Relaxed structures: P21/m Zn3Mo2O9(10-2) on C2/c BiVO4(010)

1 cell of Zn3Mo2O9(10-2) on 4 of BiVO4(010), with [010] along [102]; the film is strained by +4.9% and +2.0% in the plane and −4.1% along its normal. The learned potential PET-MAD placed the film on the substrate, for up to three pairs of terminations. DFT then relaxed up to 6 Å on each side of the interface, with the rest of the substrate held and the rest of the film rigid, and the same atoms of each slab alone.

The interface (32 Bi, 20 Mo, 218 O, 32 V and 30 Zn atoms), relaxed in r2SCAN+rVV10:
332
Lattice="5.112 5.1177 0 -10.2175 10.2354 0 0 0 56" pbc="T T F"
O 0.517 3.979 6.565
O -3.092 6.263 6.56
O 2.018 6.263 6.56
O -4.592 9.097 6.565
O 0.519 9.097 6.565
O -8.201 11.38 6.56
O -3.09 11.38 6.56
O -4.59 14.214 6.565
Bi -1.269 2.562 7.536
V -3.833 5.119 7.503
V 1.277 5.119 7.503
Bi -6.378 7.68 7.536
Bi -1.268 7.68 7.536
V -8.942 10.237 7.503
V -3.831 10.237 7.503
Bi -6.377 12.798 7.536
O -0.035 0.831 8.408
O -2.504 4.291 8.389
O 2.606 4.291 8.389
O -5.144 5.949 8.408
O -0.033 5.949 8.408
O -7.613 9.409 8.389
O -2.502 9.409 8.389
O -5.142 11.067 8.408
O -0.02 3.322 9.341
O -2.524 6.919 9.348
O 2.587 6.919 9.348
O -5.129 8.439 9.341
O -0.019 8.439 9.341
O -7.632 12.037 9.348
O -2.522 12.037 9.348
O -5.127 13.557 9.341
V 1.279 2.558 10.243
Bi -1.274 5.117 10.245
Bi 3.837 5.117 10.245
V -3.83 7.675 10.243
V 1.281 7.675 10.243
Bi -6.383 10.235 10.245
Bi -1.272 10.235 10.245
V -3.828 12.793 10.243
O 0.594 1.327 11.189
O -3.151 3.794 11.183
O 1.96 3.794 11.183
O -4.515 6.445 11.189
O 0.595 6.445 11.189
O -8.26 8.912 11.183
O -3.149 8.912 11.183
O -4.514 11.562 11.189
O -0.564 3.829 12.291
O -1.988 6.406 12.291
O 3.122 6.406 12.291
O -5.672 8.947 12.291
O -0.562 8.947 12.291
O -7.097 11.524 12.291
O -1.987 11.524 12.291
O -5.671 14.065 12.291
V -1.277 2.559 13.213
Bi -3.831 5.118 13.208
Bi 1.279 5.118 13.208
V -6.386 7.677 13.213
V -1.275 7.677 13.213
Bi -8.94 10.235 13.208
Bi -3.83 10.235 13.208
V -6.384 12.794 13.213
O 0 1.835 14.129
O -2.554 3.282 14.129
O 2.557 3.282 14.129
O -5.109 6.953 14.129
O 0.002 6.953 14.129
O -7.663 8.4 14.129
O -2.552 8.4 14.129
O -5.107 12.071 14.129
O 0.001 4.394 15.168
O -2.553 5.841 15.168
O 2.557 5.841 15.168
O -5.108 9.512 15.168
O 0.003 9.512 15.168
O -7.662 10.959 15.168
O -2.551 10.959 15.168
O -5.106 14.63 15.168
Bi 1.278 2.559 16.089
V -1.276 5.118 16.084
V 3.834 5.118 16.084
Bi -3.83 7.677 16.089
Bi 1.28 7.677 16.089
V -6.385 10.235 16.084
V -1.274 10.235 16.084
Bi -3.829 12.794 16.089
O -0.565 1.271 17.006
O -1.989 3.847 17.006
O 3.121 3.847 17.006
O -5.673 6.388 17.006
O -0.563 6.388 17.006
O -7.098 8.965 17.006
O -1.988 8.965 17.006
O -5.672 11.506 17.006
O 0.566 3.847 18.073
O -3.118 6.388 18.073
O 1.992 6.388 18.073
O -4.543 8.965 18.073
O 0.568 8.965 18.073
O -8.227 11.506 18.073
O -3.116 11.506 18.073
O -4.541 14.082 18.073
Bi -1.277 2.559 18.99
V -3.831 5.118 18.995
V 1.279 5.118 18.995
Bi -6.386 7.677 18.99
Bi -1.275 7.677 18.99
V -8.94 10.235 18.995
V -3.83 10.235 18.995
Bi -6.384 12.794 18.99
O 0.001 0.724 19.911
O -2.554 4.394 19.911
O 2.556 4.394 19.911
O -5.108 5.841 19.911
O 0.002 5.841 19.911
O -7.663 9.512 19.911
O -2.553 9.512 19.911
O -5.106 10.959 19.911
O 0.001 3.282 20.95
O -2.553 6.953 20.95
O 2.557 6.953 20.95
O -5.107 8.4 20.95
O 0.003 8.4 20.95
O -7.662 12.071 20.95
O -2.552 12.071 20.95
O -5.106 13.518 20.95
V 1.278 2.559 21.866
Bi -1.276 5.118 21.871
Bi 3.834 5.118 21.871
V -3.83 7.677 21.866
V 1.28 7.677 21.866
Bi -6.385 10.235 21.871
Bi -1.274 10.235 21.871
V -3.829 12.794 21.866
O 0.565 1.288 22.788
O -3.119 3.83 22.788
O 1.992 3.83 22.788
O -4.543 6.406 22.788
O 0.567 6.406 22.788
O -8.228 8.947 22.788
O -3.117 8.947 22.788
O -4.542 11.524 22.788
O 3.085 6.385 23.843
O -7.102 11.574 23.78
O -5.644 14.06 23.82
O -0.647 3.794 23.9
O -2.007 6.402 23.878
O -5.621 9.006 23.906
O -0.579 8.967 23.853
O -1.915 11.59 23.895
V -6.384 12.788 24.732
V -1.347 2.518 24.789
Bi 1.24 5.08 24.759
Bi -3.839 5.152 24.793
V -6.318 7.718 24.818
V -1.28 7.692 24.763
Bi -8.914 10.137 24.785
Bi -3.828 10.31 24.843
O 2.504 3.287 25.635
O 0.017 6.958 25.636
O -5.169 11.986 25.61
O -0.039 1.849 25.668
O -2.657 3.278 25.714
O -7.586 8.412 25.717
O -2.505 8.392 25.735
O -5.043 6.969 25.771
O -5.111 14.512 26.507
O 2.59 5.924 26.567
O -5.007 9.524 26.731
O -2.659 5.841 26.838
O 0.001 9.365 26.805
O -7.656 11.022 26.778
O 0.022 4.577 26.949
O -2.483 10.941 26.94
V 3.888 5.06 27.407
Bi 1.299 2.556 27.506
Bi 1.313 7.576 27.468
Bi -3.806 7.66 27.623
V -6.216 10.43 27.622
V -1.445 4.989 27.807
V -1.202 10.168 27.78
Bi -3.453 12.904 28.118
O 3.078 3.855 28.334
O -0.418 1.029 28.379
O -2.122 3.547 28.393
O -5.442 11.706 28.45
O -5.38 6.282 28.549
O -6.778 9.289 28.712
O -1.855 9.1 28.928
O -1.12 5.986 29.109
O -8.204 11.781 29.593
O -4.587 14.195 29.707
O -2.417 12.038 29.82
Zn -6.474 13.058 29.888
O -4.257 7.875 30.148
Mo -9.354 10.708 30.471
Mo -5.867 7.075 30.614
O -0.539 1.379 30.926
Zn -2.586 8.811 30.857
O 2.687 4.086 30.996
Zn -1.673 5.805 31.142
O -5.593 11.855 31.079
O -2.793 4.247 31.161
O -0.431 10.614 31.259
Zn 0.584 8.712 31.593
Zn -1.609 2.877 31.709
O -0.097 4.55 31.669
O -1.19 7.689 31.676
O 1.77 6.727 31.802
Mo 1.604 4.97 32.048
O -6.317 8.068 31.987
O -3.497 10.101 31.993
O -8.555 10.3 31.976
Mo -4.726 11.293 32.474
Zn -7.558 9.043 33.105
O -4.019 12.713 33.292
O -0.765 2.216 33.355
O -2.588 6.044 33.531
O -5.993 10.601 33.501
O 0.465 9.041 33.594
O 2.047 4.481 33.669
Zn -1.207 7.609 33.716
Mo -3.972 5.376 34.409
O -5.217 6.609 34.484
O -2.31 8.82 34.801
Mo -0.208 1.644 34.907
O 0.028 6.491 34.85
O -7.627 9.057 35.049
O 1.542 1.948 35.1
O 4.593 5.02 35.112
Zn 2.869 3.656 35.233
Zn -6.828 10.822 35.44
Zn -4.265 13.372 35.442
Zn -6.295 7.747 35.645
O -4.97 9.453 35.78
O -2.91 11.5 35.766
O -6.021 12.58 35.834
O -1.156 2.578 36.048
O -3.457 4.909 36.03
Mo -3.222 9.766 35.986
O 1.763 4.814 36.417
Mo 0.503 6.035 36.485
Zn -2.306 3.738 37.084
O -5.561 6.972 37.281
O -0.918 5.4 37.36
O 1.145 7.446 37.359
O -7.338 10.834 37.506
O -4.283 13.902 37.51
O -2.693 9.262 37.582
Zn -5.946 12.494 37.783
O 0.203 1.191 38.442
Mo -8.758 10.199 38.381
O 3.119 3.422 38.811
O -4.797 11.324 38.835
Mo -5.031 6.467 38.876
O -2.234 3.654 39.033
O -3.282 6.781 39.084
O -0.232 9.853 39.096
Zn -1.955 8.488 39.218
Zn -1.435 5.419 39.424
Zn 1.129 7.969 39.427
Zn -0.902 2.344 39.629
O 0.423 4.05 39.764
O 2.484 6.097 39.75
O -0.627 7.177 39.819
Mo 2.171 4.364 39.971
O -5.98 7.411 40.032
O -8.281 9.742 40.014
O -3.061 9.646 40.402
Mo -4.321 10.868 40.469
Zn -7.13 8.57 41.068
O -0.168 1.569 41.265
O -5.742 10.233 41.344
O -3.68 12.279 41.343
O -1.945 5.431 41.49
O 1.11 8.499 41.495
O 2.7 3.859 41.567
Zn -0.553 7.091 41.768
Mo -3.365 4.796 42.365
O -4.621 6.024 42.427
O 0.597 5.921 42.819
O -1.705 8.255 42.796
Mo 0.362 1.065 42.86
O -7.058 8.487 43.018
O -8.107 11.613 43.069
O -5.056 14.686 43.081
Zn -6.78 13.321 43.202
Zn -6.259 10.252 43.408
Zn -3.696 12.802 43.411
Zn -5.726 7.177 43.614
O -4.401 8.883 43.749
O -2.341 10.93 43.735
O -5.452 12.01 43.803
O -0.587 2.008 44.017
O -2.888 4.339 43.999
Mo -2.653 9.196 43.955
O 2.35 4.202 44.377
Mo 1.104 5.437 44.416
Zn -1.759 3.181 45.03
O -0.325 4.778 45.241
O 1.752 6.881 45.227
O -5.045 6.466 45.326
O -2.105 8.658 45.52
O -6.796 10.273 45.477
O -3.715 13.342 45.487
Zn -5.362 11.914 45.796
Mo -8.159 9.597 46.388
O -9.4 10.835 46.643
Mo -4.367 5.795 46.81
O -6.537 13.09 46.794
O -2.619 6.075 46.926
O 0.464 9.168 46.937
O -4.247 10.791 46.913
O -1.754 3.18 47.01
Zn -1.309 7.859 47.161
Zn -0.413 1.847 47.308
Zn -0.761 4.886 47.279
Zn 1.661 7.287 47.279
O 3.067 5.639 47.643
O 0.906 3.462 47.667
O -0.025 6.564 47.706
Mo 2.686 3.858 47.871
O -7.589 9.037 47.941
O -5.156 6.598 48.173
O -2.432 8.989 48.255
Mo -3.665 10.216 48.492
Zn -6.406 7.846 48.873
O -5.031 9.385 49.298
O -2.839 11.591 49.288
O 3.117 3.453 49.448

The strained slab of P21/m Zn3Mo2O9(10-2) alone (20 Mo, 90 O and 30 Zn atoms), relaxed in r2SCAN+rVV10:
140
Lattice="5.112 5.1177 0 -10.2175 10.2354 0 0 0 33.6" pbc="T T F"
O -5.961 7.396 6.774
O -8.038 11.68 6.904
O -5.114 14.601 6.905
Zn -6.661 13.228 7.301
Mo -9.404 10.853 7.714
O -0.415 1.843 7.971
O 2.322 4.232 8.06
O -5.5 12.053 8.283
Mo -5.547 6.987 8.358
O -2.83 4.266 8.498
O -3.768 7.364 8.581
O -0.808 10.326 8.587
Zn -2.111 5.951 8.932
Zn 0.602 8.659 8.939
Zn -2.437 8.993 8.931
Zn -1.542 2.981 9.059
O -1.103 7.654 9.203
O -0.231 4.755 9.295
O 1.794 6.783 9.298
O -8.821 10.271 9.287
Mo 1.517 5.035 9.415
O -6.544 7.986 9.434
O -3.683 10.242 9.565
Mo -4.923 11.479 9.828
Zn -7.718 9.159 10.433
O -0.742 2.177 10.693
O -6.282 10.807 10.747
O -4.254 12.842 10.741
O 2.178 4.373 10.909
O -2.531 6.042 10.971
O 0.508 9.074 10.985
Zn -1.095 7.642 11.188
Mo -3.96 5.395 11.806
O -5.203 6.634 11.839
O 0.034 6.491 12.224
O -2.294 8.834 12.163
Mo -0.202 1.641 12.265
O -7.621 9.056 12.422
O 1.548 1.948 12.473
O 4.599 5.02 12.485
Zn 2.875 3.655 12.606
Zn -6.822 10.822 12.813
Zn -4.258 13.372 12.816
Zn -6.289 7.747 13.018
O -2.903 11.499 13.139
O -4.964 9.453 13.153
O -6.014 12.579 13.207
O -1.15 2.578 13.421
O -3.451 4.908 13.403
Mo -3.216 9.766 13.359
O 1.769 4.813 13.791
Mo 0.509 6.035 13.858
Zn -2.3 3.737 14.457
O -0.911 5.4 14.733
O -5.554 6.972 14.654
O 1.151 7.446 14.732
O -7.332 10.833 14.879
O -4.277 13.902 14.884
O -2.687 9.262 14.956
Zn -5.94 12.494 15.157
O 0.209 1.191 15.816
Mo -8.752 10.199 15.754
O 3.126 3.422 16.184
Mo -5.025 6.467 16.249
O -4.79 11.324 16.208
O -2.228 3.654 16.406
O -3.276 6.78 16.457
O -0.225 9.853 16.469
Zn -1.949 8.488 16.591
Zn -1.429 5.419 16.797
Zn 1.135 7.969 16.8
Zn -0.896 2.344 17.003
O 0.43 4.05 17.138
O 2.49 6.097 17.123
O -0.621 7.177 17.192
Mo 2.177 4.363 17.344
O -5.974 7.411 17.405
O -8.275 9.741 17.387
O -3.055 9.646 17.775
Mo -4.315 10.867 17.843
Zn -7.124 8.57 18.442
O -0.161 1.569 18.638
O -5.736 10.233 18.717
O -3.673 12.278 18.717
O 2.706 3.859 18.94
O -1.939 5.431 18.863
O 1.117 8.499 18.868
Zn -0.547 7.091 19.141
Mo -3.359 4.796 19.739
O -4.615 6.024 19.8
Mo 0.369 1.064 20.233
O 0.603 5.921 20.192
O -1.699 8.255 20.169
O -7.052 8.486 20.391
O -8.1 11.613 20.442
O -5.05 14.685 20.454
Zn -6.773 13.321 20.575
Zn -6.253 10.252 20.782
Zn -3.689 12.802 20.784
Zn -5.72 7.177 20.987
O -4.395 8.883 21.122
O -2.334 10.93 21.108
O -5.445 12.009 21.176
Mo -2.647 9.196 21.328
O -0.581 2.008 21.39
O -2.882 4.339 21.372
O 2.356 4.201 21.75
Mo 1.111 5.437 21.79
Zn -1.753 3.181 22.403
O -0.318 4.778 22.614
O 1.758 6.88 22.6
O -5.039 6.465 22.699
O -2.099 8.657 22.893
O -6.79 10.272 22.851
O -3.709 13.342 22.86
Zn -5.356 11.913 23.169
Mo -8.153 9.596 23.761
O -9.393 10.835 24.016
Mo -4.36 5.795 24.183
O -6.531 13.089 24.167
O -2.613 6.074 24.299
O 0.471 9.168 24.31
O -4.24 10.79 24.287
O -1.748 3.179 24.384
Zn -1.303 7.859 24.534
Zn -0.407 1.847 24.681
Zn -0.755 4.885 24.653
Zn 1.667 7.287 24.652
O 0.912 3.462 25.04
O 3.074 5.639 25.017
O -0.018 6.564 25.079
Mo 2.692 3.858 25.244
O -7.582 9.036 25.315
O -5.15 6.597 25.546
O -2.426 8.988 25.628
Mo -3.659 10.216 25.866
Zn -6.399 7.846 26.247
O -5.025 9.385 26.671
O -2.832 11.591 26.661
O 3.123 3.452 26.821

The interface (32 Bi, 20 Mo, 218 O, 32 V and 30 Zn atoms), relaxed in r2SCAN+rVV10:
332
Lattice="5.112 5.1177 0 -10.2175 10.2354 0 0 0 56" pbc="T T F"
O 0.123 3.328 6.792
O -2.703 6.943 6.762
O 2.408 6.943 6.762
O -4.986 8.445 6.792
O 0.125 8.445 6.792
O -7.811 12.06 6.762
O -2.701 12.06 6.762
O -4.984 13.563 6.792
V 1.275 2.559 7.718
Bi -1.267 5.098 7.749
Bi 3.843 5.098 7.749
V -3.834 7.677 7.718
V 1.276 7.677 7.718
Bi -6.376 10.215 7.749
Bi -1.266 10.215 7.749
V -3.832 12.795 7.718
O 0.451 1.229 8.604
O -3 3.873 8.615
O 2.111 3.873 8.615
O -4.657 6.346 8.604
O 0.453 6.346 8.604
O -8.108 8.99 8.615
O -2.998 8.99 8.615
O -4.656 11.464 8.604
O -0.518 3.86 9.561
O -2.034 6.377 9.56
O 3.077 6.377 9.56
O -5.627 8.977 9.561
O -0.517 8.977 9.561
O -7.143 11.494 9.56
O -2.032 11.494 9.56
O -5.625 14.095 9.561
V -1.28 2.558 10.46
Bi -3.829 5.119 10.464
Bi 1.282 5.119 10.464
V -6.389 7.675 10.46
V -1.279 7.675 10.46
Bi -8.937 10.237 10.464
Bi -3.827 10.237 10.464
V -6.387 12.793 10.46
O -0.042 1.871 11.4
O -2.513 3.245 11.405
O 2.597 3.245 11.405
O -5.151 6.989 11.4
O -0.041 6.989 11.4
O -7.622 8.363 11.405
O -2.512 8.363 11.405
O -5.149 12.107 11.4
O 0.001 4.394 12.492
O -2.553 5.841 12.492
O 2.557 5.841 12.492
O -5.108 9.512 12.492
O 0.003 9.512 12.492
O -7.662 10.959 12.492
O -2.551 10.959 12.492
O -5.106 14.63 12.492
Bi 1.278 2.559 13.413
V -1.276 5.118 13.408
V 3.834 5.118 13.408
Bi -3.83 7.677 13.413
Bi 1.28 7.677 13.413
V -6.385 10.235 13.408
V -1.274 10.235 13.408
Bi -3.829 12.794 13.413
O -0.565 1.271 14.33
O -1.989 3.847 14.33
O 3.121 3.847 14.33
O -5.673 6.388 14.33
O -0.563 6.388 14.33
O -7.098 8.965 14.33
O -1.988 8.965 14.33
O -5.672 11.506 14.33
O 0.566 3.847 15.398
O -3.118 6.388 15.398
O 1.992 6.388 15.398
O -4.543 8.965 15.398
O 0.568 8.965 15.398
O -8.227 11.506 15.398
O -3.116 11.506 15.398
O -4.541 14.082 15.398
Bi -1.277 2.559 16.314
V -3.831 5.118 16.319
V 1.279 5.118 16.319
Bi -6.386 7.677 16.314
Bi -1.275 7.677 16.314
V -8.94 10.235 16.319
V -3.83 10.235 16.319
Bi -6.384 12.794 16.314
O 0.001 0.724 17.235
O -2.554 4.394 17.235
O 2.556 4.394 17.235
O -5.108 5.841 17.235
O 0.002 5.841 17.235
O -7.663 9.512 17.235
O -2.553 9.512 17.235
O -5.106 10.959 17.235
O 0.001 3.282 18.274
O -2.553 6.953 18.274
O 2.557 6.953 18.274
O -5.107 8.4 18.274
O 0.003 8.4 18.274
O -7.662 12.071 18.274
O -2.552 12.071 18.274
O -5.106 13.518 18.274
V 1.278 2.559 19.19
Bi -1.276 5.118 19.195
Bi 3.834 5.118 19.195
V -3.83 7.677 19.19
V 1.28 7.677 19.19
Bi -6.385 10.235 19.195
Bi -1.274 10.235 19.195
V -3.829 12.794 19.19
O 0.565 1.288 20.112
O -3.119 3.83 20.112
O 1.992 3.83 20.112
O -4.543 6.406 20.112
O 0.567 6.406 20.112
O -8.228 8.947 20.112
O -3.117 8.947 20.112
O -4.542 11.524 20.112
O -0.564 3.829 21.18
O -1.988 6.406 21.18
O 3.122 6.406 21.18
O -5.672 8.947 21.18
O -0.562 8.947 21.18
O -7.097 11.524 21.18
O -1.987 11.524 21.18
O -5.671 14.065 21.18
V -1.277 2.559 22.101
Bi -3.831 5.118 22.096
Bi 1.279 5.118 22.096
V -6.386 7.677 22.101
V -1.275 7.677 22.101
Bi -8.94 10.235 22.096
Bi -3.83 10.235 22.096
V -6.384 12.794 22.101
O 0 1.835 23.018
O -2.554 3.282 23.018
O 2.557 3.282 23.018
O -5.109 6.953 23.018
O 0.002 6.953 23.018
O -7.663 8.4 23.018
O -2.552 8.4 23.018
O -5.107 12.071 23.018
O -0.06 9.529 24.038
O -0.001 4.419 24.08
O -2.57 5.808 24.077
O 2.617 5.793 24.083
O -5.142 9.565 24.14
O -7.618 10.927 24.133
O -2.551 10.956 24.059
O -5.102 14.63 24.092
V -1.279 5.121 24.987
V 3.858 5.104 25.024
Bi 1.245 7.648 25.024
Bi -3.818 7.666 24.986
V -1.287 10.244 24.991
Bi -3.823 12.794 25.007
Bi 1.276 2.612 25.068
V -6.39 10.245 25.074
O -0.5 1.256 25.921
O -1.954 3.819 25.935
O 3.135 3.801 25.938
O -0.601 6.419 25.867
O -5.667 6.451 25.862
O -2.05 8.991 25.893
O -7.129 8.937 25.961
O -5.671 11.565 26.004
O 0.509 8.974 26.743
O 1.988 6.399 26.848
O 0.571 3.881 26.947
O -3.069 6.366 26.906
O -4.602 8.998 26.994
O -8.166 11.51 27.037
O -3.025 11.539 26.953
O -4.615 13.99 27.001
Bi -1.213 2.669 27.766
V -3.851 5.006 27.754
Bi -6.359 7.703 27.791
Bi -6.385 12.736 27.788
V 1.228 5.278 27.929
Bi -1.494 7.61 27.909
V -8.863 10.12 27.918
V -3.852 10.314 27.883
O -5.18 5.635 28.625
O -2.738 4.126 28.664
O 0.027 6.181 28.68
O -7.633 9.32 28.738
O -5.044 11.15 28.732
O -2.674 9.559 28.862
O 2.495 4.981 29.026
O 0.315 0.469 29.076
O 0.031 3.678 29.394
O -2.889 6.88 29.591
Zn -1.222 10.216 30.14
O -5.08 8.733 30.303
O -2.43 11.719 30.357
O -0.418 8.572 30.705
O -7.475 11.333 30.821
Zn 2.942 5.504 30.93
Mo -4.004 7.406 30.873
Zn -9.241 10.573 31.147
Mo -0.026 3.63 31.154
O -5.046 6.102 31.335
Zn -6.229 9.972 31.35
O -0.461 1.952 31.474
O 1.842 7 31.48
Zn -6.652 12.877 31.484
O 1.633 4.011 31.623
O -5.824 14.63 31.575
O -1.204 4.816 31.711
O -4.89 11.749 31.802
O -8.077 8.84 31.905
Mo -3.177 12.203 31.897
Mo 0.626 8.124 32.086
O -3.01 7.628 32.321
Zn -2.138 5.947 32.898
O -3.75 4.35 32.983
O -5.411 9.124 33.047
O -0.431 7.313 33.236
O -2.405 11.374 33.247
O -9.19 10.937 33.36
O -7.087 12.97 33.468
Zn -5.699 14.72 33.547
Mo 1.629 2.14 34.196
O 0.36 3.385 34.191
O 3.275 5.584 34.559
Mo -4.861 8.618 34.642
O -4.623 13.465 34.616
O -2.06 5.795 34.814
O -5.17 6.876 34.877
O -3.108 8.921 34.865
Zn -1.781 10.629 34.999
Zn -3.809 4.993 35.208
Zn -1.261 7.56 35.205
Zn -0.728 4.485 35.41
O -2.454 3.12 35.531
O 0.597 6.191 35.546
O -0.453 9.318 35.6
Mo 2.345 6.505 35.752
O -5.806 9.552 35.813
O -8.107 11.883 35.795
O -2.887 11.787 36.183
Mo -4.147 13.009 36.25
Zn -6.956 10.711 36.849
O 0.007 3.71 37.046
O -8.618 9.302 37.125
O -5.568 12.374 37.125
O -3.828 5.523 37.276
O 2.874 6 37.348
O -1.771 7.572 37.271
Zn -0.379 9.232 37.549
Mo -3.191 6.937 38.146
O -4.447 8.165 38.208
Mo 0.536 3.205 38.641
O 0.771 8.062 38.6
O -1.531 10.396 38.577
O 2.285 3.519 38.85
O -6.884 10.628 38.799
O 0.224 1.474 38.862
Zn 3.612 5.227 38.983
Zn -8.633 9.825 39.192
Zn -6.085 12.393 39.19
Zn -5.552 9.318 39.395
O -7.279 7.953 39.516
O -4.227 11.024 39.53
O -5.277 14.151 39.584
Mo -2.479 11.337 39.736
O -0.413 4.149 39.798
O -2.714 6.48 39.78
O 2.506 6.385 40.167
Mo 1.246 7.606 40.235
Zn -1.563 5.309 40.834
O -4.818 8.543 41.03
O -3.224 3.899 41.109
O -0.175 6.972 41.11
O -8.652 10.355 41.26
O -1.95 10.833 41.332
O -6.595 12.405 41.256
Zn -5.203 14.065 41.533
Mo -8.015 11.77 42.131
O 0.946 2.762 42.192
O 3.862 4.993 42.561
Mo -4.288 8.038 42.626
O -4.053 12.895 42.585
O -1.491 5.225 42.783
O -4.601 6.306 42.846
O -2.539 8.352 42.834
Zn -1.212 10.059 42.967
Zn -3.24 4.423 43.177
Zn -0.692 6.99 43.174
Zn -0.159 3.915 43.379
O -1.885 2.55 43.5
O 1.166 5.621 43.514
O 0.116 8.748 43.568
Mo 2.914 5.935 43.72
O -5.237 8.982 43.782
O -7.538 11.312 43.764
O -2.3 11.175 44.142
Mo -3.546 12.411 44.182
Zn -6.409 10.155 44.795
O -8.01 8.736 44.993
O -4.975 11.752 45.007
O 0.522 3.204 45.092
O -1.229 7.011 45.243
O -3.26 4.963 45.253
O 3.462 5.396 45.286
Zn 0.205 8.652 45.562
Mo -2.592 6.335 46.153
O -3.833 7.573 46.408
Mo 1.201 2.533 46.575
O -0.97 9.828 46.559
O 1.32 7.529 46.679
O -9.298 11.024 46.702
O -7.27 13.049 46.691
O -6.404 10.153 46.776
Zn 4.258 4.598 46.926
Zn -8.101 9.143 47.044
Zn -5.411 11.859 47.045
Zn -5.064 8.821 47.073
O -6.695 7.495 47.409
O -3.744 10.436 47.432
O -4.675 13.538 47.471
Mo -1.964 10.832 47.636
O -2.021 5.775 47.707
O 0.411 3.336 47.938
O 3.135 5.727 48.02
Mo 1.902 6.955 48.258
Zn -0.838 4.584 48.639
O -2.384 3.212 49.053
O 0.536 6.124 49.063
O -1.533 10.426 49.213
